Relaxed point defects in TeTlScO6 (P321)

Each is one defect in a periodic cell, named by the atoms that it adds and removes. Nearby atoms may have rearranged, and its site needn't be the most stable one. Unless it was free, the lattice is the bulk crystal's, which may come from another functional.

O in place of one Sc atom (O55Sc8Te9Tl9, charge +2, atomic moments summing to 0.8 μB), loosely relaxed in r2SCAN:
81
Lattice="8.9277 0 -4.952 -4.4639 7.7316 -4.952 4.4639 7.7316 4.952" pbc="T T T"
Sc 5.783 5.475 -7.537
Sc 1.848 7.721 -7.413
Sc 5.63 9.926 -7.367
O 4.527 4.165 -6.491
O 1.401 9.516 -6.356
O 7.441 9.485 -6.384
O 7.37 4.543 -6.33
O 0.268 6.708 -6.314
O 5.612 11.815 -6.296
O 3.141 6.759 -6.094
O 5.886 7.05 -6.147
O 4.206 9.241 -5.859
Tl 2.9 4.636 -5.1
Te 4.478 7.551 -5.016
Tl 7.818 7.745 -4.976
Tl -1.144 7.771 -4.964
Tl 7.206 12.571 -4.968
Tl 7.203 2.841 -4.918
Tl 2.701 10.731 -4.941
O 4.43 5.979 -3.982
O 8.834 13.864 -3.899
O 7.612 0.832 -3.83
O 5.714 8.324 -3.806
O -3.091 8.428 -3.833
O 2.89 8.207 -3.729
O 1.684 6.255 -3.584
O 9.217 8.69 -3.596
O 0.192 8.811 -3.621
O 7.434 10.813 -3.615
O 4.742 1.018 -3.532
O 2.973 3.166 -3.534
O 8.856 3.528 -3.478
O 5.699 3.617 -3.527
O 0.148 3.748 -3.532
O -1.298 6.021 -3.469
O 7.537 5.998 -3.504
O 4.391 11.237 -3.493
O 1.152 11.351 -3.546
O 5.832 13.667 -3.511
O 2.074 7.397 -2.998
Te 8.96 10.275 -2.566
Te 4.478 2.602 -2.465
Sc 10.822 7.706 -2.499
Sc 5.782 9.954 -2.523
Te -0.118 10.29 -2.533
Sc 1.305 2.294 -2.444
Te 8.91 5.156 -2.446
Sc 5.757 5.537 -2.447
Te 4.438 12.879 -2.449
Sc 1.28 13.208 -2.439
Te -0.045 5.196 -2.28
O 7.569 9.529 -1.453
O 10.339 9.492 -1.479
O 3.07 1.821 -1.422
O 1.289 4.177 -1.384
O 4.485 4.198 -1.388
O 7.393 4.659 -1.379
O 9.235 6.727 -1.382
O 5.676 11.823 -1.409
O -0.06 11.877 -1.433
O 2.944 12.331 -1.364
O 0.323 6.687 -1.256
O 1.241 9.595 -1.321
O -0.088 1.588 -1.084
O 3.344 6.727 -1.136
O 12.091 6.871 -1.116
O 5.944 7.072 -1.055
O 4.376 9.304 -1.131
O 1.415 14.763 -1.088
Tl 7.862 7.746 0.004
Te 4.528 7.784 0.012
Tl 2.91 10.656 0.02
Tl 2.81 4.829 0.054
O 4.385 6.214 1.104
O 5.886 8.519 1.106
O 3.164 8.624 1.059
O 1.269 11.307 1.314
O 2.818 3.151 1.433
O 1.416 5.911 1.469
O 7.513 5.957 1.455
Te 4.458 7.731 4.946

O in place of one Sc atom (O55Sc8Te9Tl9, charge -2, atomic moments summing to 0.9 μB), loosely relaxed in r2SCAN:
81
Lattice="8.9277 0 -4.952 -4.4639 7.7316 -4.952 4.4639 7.7316 4.952" pbc="T T T"
Sc 5.71 5.446 -7.409
Sc 1.906 7.753 -7.418
Sc 5.778 9.971 -7.446
O 4.343 4.183 -6.367
O 7.384 4.559 -6.359
O 0.27 6.786 -6.385
O 1.4 9.525 -6.411
O 7.529 9.488 -6.432
O 5.687 11.848 -6.348
O 5.805 6.989 -6.109
O 4.404 9.275 -6.132
O 3.068 6.977 -5.92
Tl 7.237 2.891 -4.968
Tl 7.878 7.71 -5.036
Tl 7.261 12.576 -4.968
Tl 2.723 4.885 -4.924
Tl -1.034 7.736 -4.864
Te 4.521 7.762 -4.943
Tl 2.777 10.557 -4.923
O 6.071 8.392 -3.952
O 7.608 0.88 -3.886
O 4.439 6.181 -3.866
O -3.061 8.473 -3.891
O 1.174 5.82 -3.759
O 8.81 13.927 -3.834
O 3.589 8.863 -3.721
O 4.758 1.013 -3.578
O 2.956 3.102 -3.586
O 5.681 3.609 -3.563
O 0.335 8.82 -3.624
O 7.354 10.849 -3.585
O -1.491 10.853 -3.555
O 4.457 11.38 -3.593
O 8.933 3.548 -3.549
O 7.537 5.939 -3.489
O -1.477 5.969 -3.494
O 9.161 8.715 -3.514
O 10.063 11.332 -3.529
O 1.266 11.366 -3.534
O 5.89 13.724 -3.524
Sc 5.599 9.927 -2.614
Sc 1.295 2.263 -2.469
Te 4.449 2.579 -2.504
Te -0.027 5.173 -2.49
Sc 5.762 5.484 -2.471
Sc 10.753 7.741 -2.469
Te 0.051 10.286 -2.482
Te 8.833 10.3 -2.489
Te 4.471 12.929 -2.475
Sc 1.294 13.243 -2.496
Te 8.911 5.128 -2.447
O 2.479 7.5 -2.007
O 1.248 4.127 -1.459
O 7.437 9.477 -1.461
O 5.668 11.852 -1.452
O -0.089 12.003 -1.518
O 3.078 1.76 -1.439
O 4.435 4.18 -1.44
O 7.417 4.555 -1.38
O 9.208 6.7 -1.374
O 10.243 9.516 -1.407
O 2.964 12.391 -1.419
O 0.24 6.615 -1.316
O 3.261 6.748 -1.22
O 1.275 9.675 -1.215
O -0.085 1.566 -1.119
O 12.072 6.902 -1.107
O 5.884 7.04 -1.088
O 1.411 14.732 -1.073
O 4.448 9.34 -1.005
Te 0.013 0.006 -0.012
Tl 2.73 4.747 0.033
Te 4.511 7.768 0.04
Tl 7.833 7.767 -0.02
Tl 2.748 10.655 -0.012
O 4.362 6.127 1.007
O 3.082 8.504 1.043
O 5.87 8.392 1.184
O 7.55 6.024 1.41
O 1.392 5.942 1.451
O 4.32 11.189 1.491

O in place of one Tl atom (O55Sc9Te9Tl8, charge +1, atomic moments summing to 1.7 μB), loosely relaxed in r2SCAN:
81
Lattice="8.9277 0 -4.952 -4.4639 7.7316 -4.952 4.4639 7.7316 4.952" pbc="T T T"
Sc 5.714 5.668 -7.572
Sc 1.995 7.828 -7.474
Sc 5.755 9.882 -7.508
O 4.488 4.298 -6.476
O 7.42 4.715 -6.55
O 7.559 9.405 -6.433
O 1.432 9.527 -6.414
O 5.692 11.834 -6.335
O 4.359 9.259 -6.083
O 3.066 6.88 -5.977
O 5.835 6.964 -6.009
O -0.029 6.641 -5.686
Tl 7.262 2.984 -5.009
Tl 2.876 4.798 -4.981
Tl 2.78 10.614 -5.02
Tl 7.188 12.599 -4.977
O -0.968 6.951 -4.862
Te 4.446 7.73 -4.939
Tl 7.811 7.708 -4.945
O 7.561 0.955 -3.908
O 5.875 8.447 -3.878
O -1.294 5.871 -3.837
O 4.371 6.194 -3.817
O 3.151 8.633 -3.84
O 8.558 13.901 -3.81
O -3.216 8.183 -3.655
O 2.977 3.134 -3.617
O 5.688 3.616 -3.592
O 7.563 5.947 -3.553
O 0.331 8.736 -3.566
O 9.208 8.793 -3.595
O 7.391 10.902 -3.572
O 4.487 11.201 -3.592
O 1.224 11.28 -3.567
O 4.753 0.963 -3.526
O 8.92 3.537 -3.525
O 1.505 5.928 -3.497
O -1.498 10.833 -3.524
O 5.737 13.76 -3.229
Te 8.943 10.397 -2.552
Te 4.459 2.583 -2.498
Te 0.132 5.116 -2.473
Te 8.947 5.147 -2.466
Sc 5.772 5.494 -2.484
Sc 10.761 7.765 -2.489
Sc 5.801 9.907 -2.452
Te 4.391 12.696 -2.477
Sc 1.375 2.18 -2.42
Sc 1.959 7.736 -2.433
Te 0.009 10.327 -2.443
Sc 1.269 13.229 -2.431
O 3.101 1.837 -1.46
O 0.231 6.79 -1.531
O 10.369 9.624 -1.513
O 4.497 4.209 -1.449
O 7.439 4.621 -1.395
O 9.184 6.736 -1.393
O 1.403 9.509 -1.394
O 7.599 9.565 -1.443
O -0.031 11.921 -1.42
O 2.918 12.212 -1.4
O 1.244 4.126 -1.317
O 5.624 11.815 -1.343
O 3.165 6.854 -1.053
O 11.956 6.943 -1.068
O 5.903 7.044 -1.106
O 4.387 9.278 -1.075
O 1.231 14.653 -1.079
O -0.037 1.612 -1.034
Tl 2.869 4.787 0.032
Te 4.501 7.709 0.018
Te 13.346 7.738 0.004
Tl 7.833 7.759 0.015
Tl 2.811 10.559 0.083
O 4.417 6.126 1.085
O 5.912 8.399 1.111
O 3.195 8.564 1.134
O 1.205 11.437 1.297
O 1.408 5.953 1.434
O 4.54 11.253 1.438
O 7.55 5.96 1.53

O in place of one Tl atom (O55Sc9Te9Tl8, charge -1), loosely relaxed in r2SCAN:
81
Lattice="8.9277 0 -4.952 -4.4639 7.7316 -4.952 4.4639 7.7316 4.952" pbc="T T T"
Sc 5.687 5.55 -7.469
Sc 5.755 9.92 -7.474
Sc 1.804 7.733 -7.382
O 7.413 4.685 -6.509
O 4.462 4.228 -6.441
O 7.528 9.485 -6.369
O 1.432 9.575 -6.446
O 0.255 6.651 -6.29
O 5.65 11.851 -6.339
O 3.16 6.863 -6.064
O 5.869 7.003 -6.044
O 4.38 9.311 -6.032
Tl 2.808 4.806 -4.975
Te 4.458 7.738 -4.96
Tl 7.804 7.74 -4.968
Tl 7.204 12.578 -4.985
Tl 7.211 2.885 -4.938
Tl 2.766 10.639 -4.949
O -0.596 7.063 -4.46
O 7.494 0.794 -3.855
O 4.385 6.17 -3.874
O 5.866 8.435 -3.861
O 3.147 8.584 -3.862
O 8.8 13.815 -3.924
O -1.191 6.12 -3.73
O -3.238 8.357 -3.732
O 4.717 1.001 -3.564
O 2.937 3.144 -3.59
O 5.65 3.625 -3.615
O 7.546 5.951 -3.572
O 9.212 8.754 -3.6
O 7.411 10.868 -3.583
O 1.216 11.335 -3.557
O 8.889 3.532 -3.527
O 0.322 8.725 -3.5
O -1.518 10.862 -3.527
O 4.429 11.25 -3.491
O 5.82 13.669 -3.488
O 1.556 5.862 -3.395
Te 4.426 2.589 -2.497
Te 8.916 5.143 -2.478
Sc 5.762 5.506 -2.505
Sc 10.78 7.729 -2.479
Sc 1.877 7.755 -2.475
Sc 5.764 9.96 -2.472
Te 0 10.287 -2.488
Te 8.924 10.332 -2.539
Sc 1.351 2.104 -2.365
Te 0.15 5.072 -2.387
Te 4.438 12.856 -2.42
Sc 1.295 13.249 -2.397
O 4.477 4.232 -1.469
O 7.563 9.514 -1.456
O 10.321 9.551 -1.478
O 3.092 1.841 -1.439
O 7.406 4.61 -1.42
O 0.284 6.708 -1.406
O 9.153 6.743 -1.429
O 1.408 9.518 -1.388
O 5.685 11.809 -1.38
O -0.03 11.903 -1.436
O 1.242 4.045 -1.26
O 2.94 12.3 -1.342
O 1.2 14.854 -1.227
O 3.143 6.866 -1.065
O 11.951 6.897 -1.06
O 5.874 7.022 -1.11
O 4.374 9.279 -1.098
O -0.184 1.634 -1.034
Tl 2.883 4.804 0.035
Te 4.479 7.714 0.001
Tl 7.812 7.71 0.024
Te 13.337 7.733 0.015
Tl 2.813 10.583 0.024
O 4.411 6.151 1.098
O 5.89 8.446 1.061
O 3.178 8.578 1.121
O 1.402 5.935 1.436
O 1.235 11.37 1.359
O 7.522 5.924 1.45
O 4.519 11.258 1.457

O in place of one Tl atom (O55Sc9Te9Tl8, charge -3), loosely relaxed in r2SCAN:
81
Lattice="8.9277 0 -4.952 -4.4639 7.7316 -4.952 4.4639 7.7316 4.952" pbc="T T T"
Sc 5.773 5.473 -7.481
Sc 5.812 9.94 -7.464
Sc 1.769 7.72 -7.388
O 4.416 4.17 -6.421
O 0.352 6.658 -6.41
O 7.589 9.513 -6.371
O 7.417 4.554 -6.268
O 5.687 11.856 -6.344
O 3.15 6.89 -6.068
O 5.872 6.995 -6.055
O 4.41 9.319 -6.033
Tl 2.744 4.841 -4.992
Te 4.468 7.73 -4.98
Tl 7.812 7.715 -4.991
Tl 2.772 10.636 -4.962
Tl 7.236 12.579 -4.96
Tl 7.231 2.848 -4.927
O -0.55 8.128 -4.144
O 7.449 0.79 -3.923
O 4.366 6.174 -3.873
O 5.873 8.408 -3.866
O 3.164 8.581 -3.858
O 8.811 13.851 -3.885
O -3.296 8.454 -3.748
O 4.7 1.028 -3.565
O 2.948 3.157 -3.632
O 5.664 3.633 -3.594
O 9.179 8.708 -3.583
O 0.479 8.845 -3.62
O 7.399 10.819 -3.595
O 4.451 11.267 -3.559
O 10.127 11.294 -3.566
O 1.262 11.425 -3.561
O 5.866 13.649 -3.614
O 8.924 3.526 -3.508
O -1.45 5.693 -3.543
O 1.417 5.878 -3.479
O 7.559 5.962 -3.544
O -1.478 10.934 -3.504
Te 4.425 2.62 -2.51
Te -0.045 5.095 -2.474
Te 8.938 5.135 -2.472
Sc 5.772 5.516 -2.519
Sc 1.879 7.679 -2.492
Sc 10.793 7.725 -2.483
Sc 5.733 9.953 -2.507
Te 8.895 10.288 -2.515
Te 4.487 12.893 -2.487
Sc 1.334 2.171 -2.393
Te 0.057 10.414 -2.436
Sc 1.354 13.33 -2.442
O 5.882 1.857 -1.49
O 4.475 4.261 -1.475
O 0.239 6.726 -1.453
O 7.508 9.461 -1.465
O 2.972 12.314 -1.459
O 3.069 1.928 -1.441
O 1.199 4.111 -1.366
O 7.42 4.609 -1.422
O 9.179 6.728 -1.424
O 1.465 9.525 -1.43
O 10.268 9.483 -1.446
O 5.693 11.799 -1.446
O 0.045 11.984 -1.378
O 1.256 14.82 -1.171
O -0.167 1.584 -1.09
O 3.142 6.871 -1.093
O 11.993 6.872 -1.093
O 5.858 7.001 -1.099
O 4.409 9.273 -1.095
Tl 2.812 4.798 -0.033
Te 4.464 7.717 0.007
Tl 7.811 7.733 -0.004
Te 13.349 7.727 0.004
Tl 2.841 10.678 0.018
O 4.383 6.146 1.086
O 5.872 8.42 1.095
O 3.143 8.562 1.089
O 1.398 5.94 1.417
O 7.561 5.966 1.376
O 4.499 11.182 1.462

O in place of one Tl atom (O55Sc9Te9Tl8, charge +2, atomic moments summing to 0.8 μB), loosely relaxed in r2SCAN:
81
Lattice="8.9277 0 -4.952 -4.4639 7.7316 -4.952 4.4639 7.7316 4.952" pbc="T T T"
Sc 5.707 5.646 -7.556
Sc 2.004 7.812 -7.454
Sc 5.764 9.911 -7.482
O 4.482 4.288 -6.468
O 7.424 4.715 -6.529
O 1.447 9.537 -6.438
O 5.697 11.836 -6.339
O 4.351 9.249 -6.098
O 3.067 6.87 -5.976
O 5.832 6.962 -6.014
O -0.055 6.692 -5.586
Tl 7.273 3.01 -5.029
Tl 2.866 4.795 -4.976
Tl 7.809 7.708 -4.953
Tl 2.785 10.615 -5.024
Tl 7.203 12.575 -4.969
Te 4.448 7.727 -4.939
O -0.981 6.991 -4.773
O 7.516 0.945 -3.948
O 5.876 8.446 -3.883
O -1.305 5.901 -3.781
O 4.36 6.193 -3.812
O 3.151 8.635 -3.849
O 8.55 13.921 -3.809
O -3.243 8.212 -3.668
O 2.977 3.12 -3.602
O 5.685 3.616 -3.606
O 0.383 8.759 -3.637
O 9.206 8.792 -3.598
O -1.491 10.82 -3.553
O 7.392 10.892 -3.565
O 4.497 11.19 -3.604
O 1.238 11.289 -3.571
O 4.72 0.938 -3.488
O 8.914 3.535 -3.521
O 1.507 5.921 -3.492
O 7.557 5.956 -3.541
O 5.743 13.76 -3.233
Sc 1.346 2.195 -2.452
Te 4.477 2.595 -2.508
Te 0.133 5.121 -2.458
Te 8.941 5.147 -2.463
Sc 5.766 5.503 -2.483
Sc 10.752 7.771 -2.509
Te 0.019 10.324 -2.465
Te 8.944 10.389 -2.546
Te 4.4 12.683 -2.497
Sc 1.968 7.73 -2.436
Sc 5.804 9.893 -2.445
Sc 1.277 13.225 -2.441
O 3.121 1.774 -1.461
O 0.246 6.789 -1.514
O -1.357 9.398 -1.506
O 10.37 9.617 -1.505
O 4.481 4.19 -1.443
O 7.435 4.628 -1.39
O 9.203 6.731 -1.385
O 1.408 9.508 -1.413
O 7.601 9.551 -1.437
O -0.032 11.915 -1.432
O 2.933 12.24 -1.391
O 1.251 4.113 -1.318
O 5.629 11.817 -1.347
O 11.988 6.92 -1.108
O 5.896 7.056 -1.116
O 4.379 9.281 -1.072
O 1.243 14.658 -1.062
O -0.034 1.61 -1.043
O 3.165 6.85 -1.048
Tl 2.852 4.807 0.046
Te 4.498 7.712 0.02
Tl 7.825 7.737 -0.006
Te 13.328 7.74 -0.01
Tl 2.8 10.566 0.073
O 4.424 6.13 1.086
O 5.916 8.399 1.113
O 3.203 8.572 1.141
O 1.203 11.434 1.304
O 1.397 5.954 1.429
O 4.527 11.26 1.442
O 7.555 5.956 1.516

O in place of one Tl atom (O55Sc9Te9Tl8, charge -2, atomic moments summing to 0.9 μB), loosely relaxed in r2SCAN:
81
Lattice="8.9277 0 -4.952 -4.4639 7.7316 -4.952 4.4639 7.7316 4.952" pbc="T T T"
Sc 5.795 5.497 -7.499
Sc 5.777 9.94 -7.461
Sc 1.774 7.721 -7.392
O 4.444 4.183 -6.441
O 0.307 6.672 -6.385
O 7.58 9.487 -6.398
O 1.438 9.585 -6.43
O 7.42 4.573 -6.292
O 5.68 11.856 -6.338
O 3.146 6.88 -6.062
O 5.866 6.999 -6.046
O 4.404 9.32 -6.025
Tl 2.779 4.825 -4.984
Te 4.458 7.73 -4.975
Tl 7.812 7.697 -4.981
Tl 2.808 10.655 -4.956
Tl 7.223 2.854 -4.93
Tl 7.227 12.594 -4.949
O -0.657 8.136 -4.287
O 7.458 0.784 -3.922
O 4.352 6.179 -3.858
O 5.866 8.41 -3.86
O 3.144 8.59 -3.866
O 8.823 13.845 -3.891
O -3.277 8.454 -3.756
O 0.347 8.73 -3.68
O 4.705 1.033 -3.559
O 2.95 3.157 -3.591
O 5.662 3.638 -3.587
O 9.196 8.722 -3.603
O 7.415 10.83 -3.602
O 1.208 11.366 -3.597
O 5.845 13.667 -3.59
O 8.911 3.53 -3.507
O -1.391 5.814 -3.524
O 1.449 5.884 -3.465
O 7.55 5.953 -3.541
O -1.503 10.918 -3.51
O 4.464 11.272 -3.533
Te 4.44 2.615 -2.487
Te -0.022 5.107 -2.47
Te 8.933 5.139 -2.47
Sc 5.767 5.515 -2.506
Sc 1.94 7.645 -2.475
Sc 10.799 7.723 -2.479
Sc 5.751 9.965 -2.499
Te 8.918 10.299 -2.528
Te 0.014 10.396 -2.458
Te 4.475 12.9 -2.457
Sc 1.341 2.185 -2.368
Sc 1.336 13.311 -2.421
O 4.479 4.259 -1.457
O 0.26 6.75 -1.454
O 1.435 9.487 -1.529
O 7.531 9.476 -1.468
O 10.285 9.492 -1.459
O 2.951 12.263 -1.452
O 3.095 1.91 -1.404
O 7.42 4.615 -1.411
O 9.175 6.738 -1.431
O 5.702 11.814 -1.418
O 0.032 11.946 -1.383
O 1.206 4.121 -1.35
O 1.28 14.82 -1.166
O -0.168 1.583 -1.095
O 3.172 6.859 -1.089
O 12.012 6.862 -1.105
O 5.876 7.018 -1.089
O 4.388 9.278 -1.102
Tl 2.815 4.807 -0.025
Te 4.481 7.726 0.017
Tl 7.823 7.73 0.016
Te 13.358 7.726 0.002
Tl 2.847 10.646 0.005
O 4.381 6.157 1.099
O 5.872 8.445 1.099
O 3.126 8.576 1.065
O 1.398 5.936 1.417
O 7.534 5.94 1.397
O 1.235 11.3 1.361
O 4.495 11.2 1.468

O in place of one Te atom (O55Sc9Te8Tl9, charge +2, atomic moments summing to 1.6 μB), loosely relaxed in r2SCAN:
81
Lattice="8.9277 0 -4.952 -4.4639 7.7316 -4.952 4.4639 7.7316 4.952" pbc="T T T"
Te 4.48 7.774 -9.862
Sc 5.77 5.469 -7.407
Sc 1.9 7.707 -7.415
Sc 5.744 9.98 -7.326
O 4.452 4.144 -6.389
O 0.259 6.727 -6.365
O 1.417 9.501 -6.425
O 7.556 9.525 -6.415
O 7.441 4.615 -6.277
O 5.734 11.732 -6.069
O 3.177 6.852 -6.015
O 5.919 7.002 -6.022
O 4.434 9.278 -5.94
Tl 7.145 2.838 -5.034
Tl 2.768 4.805 -4.962
Tl 7.853 7.835 -4.997
Tl -1.114 7.715 -4.944
Te 4.513 7.665 -4.912
Tl 7.345 12.602 -4.905
Tl 2.749 10.471 -4.826
O 4.428 6.08 -3.853
O 7.651 0.927 -3.801
O 5.912 8.339 -3.792
O -3.042 8.515 -3.847
O 3.191 8.503 -3.801
O 8.856 13.941 -3.809
O 5.616 3.594 -3.675
O 1.166 11.409 -3.653
O 2.935 3.105 -3.557
O 10.043 6.129 -3.601
O 9.258 8.744 -3.597
O 0.271 8.808 -3.603
O 7.437 10.823 -3.578
O 4.462 11.274 -3.579
O -1.384 5.944 -3.504
O 1.408 5.931 -3.492
O 10.186 11.334 -3.539
O 5.874 13.696 -3.532
O 7.709 6.232 -3.296
O 8.304 3.446 -2.874
O 8.988 5.848 -2.676
Sc 5.825 5.437 -2.551
Sc 1.289 2.22 -2.477
Te 4.467 2.547 -2.533
Sc 1.833 7.738 -2.463
Sc 10.927 7.779 -2.518
Sc 5.769 9.965 -2.509
Te 8.931 10.289 -2.524
Te -0.008 10.375 -2.519
Te 4.47 12.893 -2.505
Sc 1.292 13.298 -2.508
Te 0.005 5.149 -2.432
O 7.535 3.933 -1.941
O 4.559 4.169 -1.479
O 9.274 6.7 -1.526
O 7.543 9.44 -1.46
O 10.302 9.447 -1.454
O 1.415 9.576 -1.495
O 0.037 11.968 -1.452
O 2.944 12.334 -1.471
O 3.093 1.785 -1.428
O 0.257 6.755 -1.408
O 5.671 11.845 -1.426
O 1.22 4.117 -1.329
O -0.107 1.604 -1.074
O 3.1 6.86 -1.077
O 4.451 9.243 -1.122
O 1.393 14.779 -1.075
O 5.853 6.818 -1.006
O 12.058 6.928 -1.027
Tl 2.894 4.776 -0.101
Te 4.451 7.703 -0.016
Tl 7.766 7.768 0.001
Tl 2.815 10.676 -0.032
O 3.176 8.678 1.047
O 5.843 8.352 1.132
O 4.177 6.204 1.181
O 7.551 5.96 1.351
O 9.216 8.7 1.363
O 2.867 3.257 1.471
O 4.458 11.271 1.467

O in place of one Te atom (O55Sc9Te8Tl9, charge +4, atomic moments summing to 1.7 μB), loosely relaxed in r2SCAN:
81
Lattice="8.9277 0 -4.952 -4.4639 7.7316 -4.952 4.4639 7.7316 4.952" pbc="T T T"
Sc 1.994 7.681 -7.468
Sc 5.796 5.465 -7.444
Sc 5.676 9.728 -7.392
O 7.447 4.567 -6.363
O 0.335 6.724 -6.428
O 1.511 9.462 -6.394
O 7.44 9.562 -6.37
O 4.473 4.215 -6.326
O 5.827 7.082 -6.147
O 3.12 6.867 -5.964
O 4.428 9.302 -5.832
Tl 7.199 2.819 -5.074
Tl 7.747 7.793 -5.12
Tl -1.016 7.681 -4.996
Tl 2.722 4.806 -4.932
Te 4.485 7.634 -4.879
Te -4.407 7.772 -4.92
Tl 7.387 12.544 -4.806
Tl 2.654 10.405 -4.728
O 8.989 5.198 -3.954
O 4.493 6.006 -3.89
O -2.898 8.424 -3.931
O 7.824 5.881 -3.807
O 8.824 13.989 -3.754
O 7.925 1.09 -3.658
O 5.958 8.2 -3.747
O 3.23 8.474 -3.7
O 4.904 1.014 -3.638
O 3.084 3.115 -3.552
O -1.368 5.908 -3.557
O 0.276 8.808 -3.558
O 7.448 10.69 -3.573
O 10.064 11.25 -3.567
O 1.1 11.422 -3.58
O 5.881 13.627 -3.609
O 5.945 3.592 -3.49
O 1.413 5.972 -3.502
O 4.407 11.24 -3.546
O 8.933 8.375 -3.174
Sc 1.39 2.249 -2.463
Te 4.602 2.559 -2.518
Te 0.026 5.123 -2.482
Sc 5.906 5.525 -2.506
Sc 10.924 7.617 -2.502
Sc 5.712 9.922 -2.493
Te -0.089 10.367 -2.494
Te 4.457 12.87 -2.51
Sc 1.273 13.296 -2.518
Sc 1.821 7.752 -2.39
Te 8.893 10.336 -2.353
O 8.897 7.406 -2.072
O 8.512 3.99 -1.935
O 9.833 4.059 -1.611
O 4.659 4.189 -1.478
O 10.362 9.47 -1.497
O 5.69 11.839 -1.461
O 2.931 12.354 -1.45
O 3.207 1.768 -1.448
O 1.254 4.114 -1.382
O 0.233 6.733 -1.424
O 1.282 9.586 -1.386
O -0.137 12.002 -1.445
O 7.47 9.624 -1.278
O -0.065 1.588 -1.094
O 7.687 4.696 -1.148
O 3.152 6.811 -1.107
O 4.388 9.26 -1.096
O 1.355 14.724 -1.097
O 5.859 6.885 -0.953
O 11.942 6.977 -0.885
Tl 2.974 4.717 -0.125
Te 4.397 7.722 0.02
Tl 2.818 10.688 -0.013
Tl 7.751 7.836 0.064
O 2.996 8.636 0.998
O 1.176 5.951 1.051
O 5.777 8.406 1.16
O 4.106 6.252 1.257
O 2.825 3.168 1.437
O 7.551 6.022 1.398
O 4.523 11.253 1.408

O in place of one Te atom (O55Sc9Te8Tl9, charge -2, atomic moments summing to 1.7 μB), loosely relaxed in r2SCAN:
81
Lattice="8.9277 0 -4.952 -4.4639 7.7316 -4.952 4.4639 7.7316 4.952" pbc="T T T"
Sc 5.688 5.77 -7.566
Sc 2.25 7.75 -7.617
Sc 5.459 9.775 -7.62
O 4.386 4.315 -6.446
O 7.388 4.587 -6.355
O 7.432 9.377 -6.448
O 1.441 9.474 -6.38
O 0.23 6.776 -6.31
O 5.783 11.878 -6.313
O 5.862 6.926 -5.87
O 3.113 6.961 -5.906
O 4.499 9.324 -5.867
Tl 2.802 10.613 -4.982
Tl 7.41 2.843 -4.937
Tl 2.805 4.82 -4.923
Tl -1.193 7.699 -4.937
Tl 7.853 7.781 -4.907
Tl 7.282 12.619 -4.891
Te 4.487 7.718 -4.819
O 4.358 6.143 -3.746
O 5.903 8.398 -3.732
O 3.188 8.627 -3.742
O -1.599 10.692 -3.66
O 4.872 0.987 -3.598
O 2.996 3.07 -3.565
O 9.092 3.767 -3.592
O -1.346 5.875 -3.581
O 0.267 8.653 -3.574
O 7.398 10.839 -3.602
O 1.155 11.233 -3.603
O 10.099 11.456 -3.608
O 7.989 1.354 -3.474
O 5.729 3.606 -3.544
O 1.411 5.886 -3.464
O -2.923 7.912 -3.483
O 9.262 8.814 -3.514
O 4.405 11.347 -3.498
O 5.79 13.746 -3.534
O 8.393 13.988 -3.533
O 7.661 6.084 -3.414
Sc 1.236 13.066 -2.599
Sc 1.228 2.18 -2.467
Te 4.514 2.536 -2.497
Sc 5.846 5.433 -2.477
Sc 1.848 7.693 -2.475
Sc 5.73 10.039 -2.497
Te -0.113 10.209 -2.526
Te 8.907 10.412 -2.49
Te -0.034 5.092 -2.44
Te 9.093 5.256 -2.402
Sc 11.009 8.002 -2.369
Te 4.434 12.974 -2.438
O 3.067 1.666 -1.49
O -0.098 11.836 -1.518
O 1.205 4.049 -1.374
O 4.47 4.133 -1.409
O 7.542 4.635 -1.388
O 0.268 6.679 -1.376
O 1.312 9.475 -1.432
O 7.511 9.584 -1.424
O 10.243 9.652 -1.372
O 5.675 11.919 -1.404
O 2.9 12.354 -1.411
O 9.376 6.829 -1.302
O 3.176 6.825 -1.162
O 5.915 7.007 -1.115
O 4.394 9.309 -1.131
O 1.25 14.609 -1.137
Te 4.474 7.715 -0.084
Tl 2.742 4.816 0.034
Tl 7.842 7.797 -0.005
Tl 2.744 10.643 -0.01
O 3.067 8.55 0.906
O 4.415 6.129 0.994
O 5.827 8.436 1.063
O 7.482 6.016 1.447
O 4.484 11.257 1.378
O 1.576 6.096 1.537
O 3.938 9.323 3.347
O 3.452 6.712 3.63
O 4.498 7.396 4.292
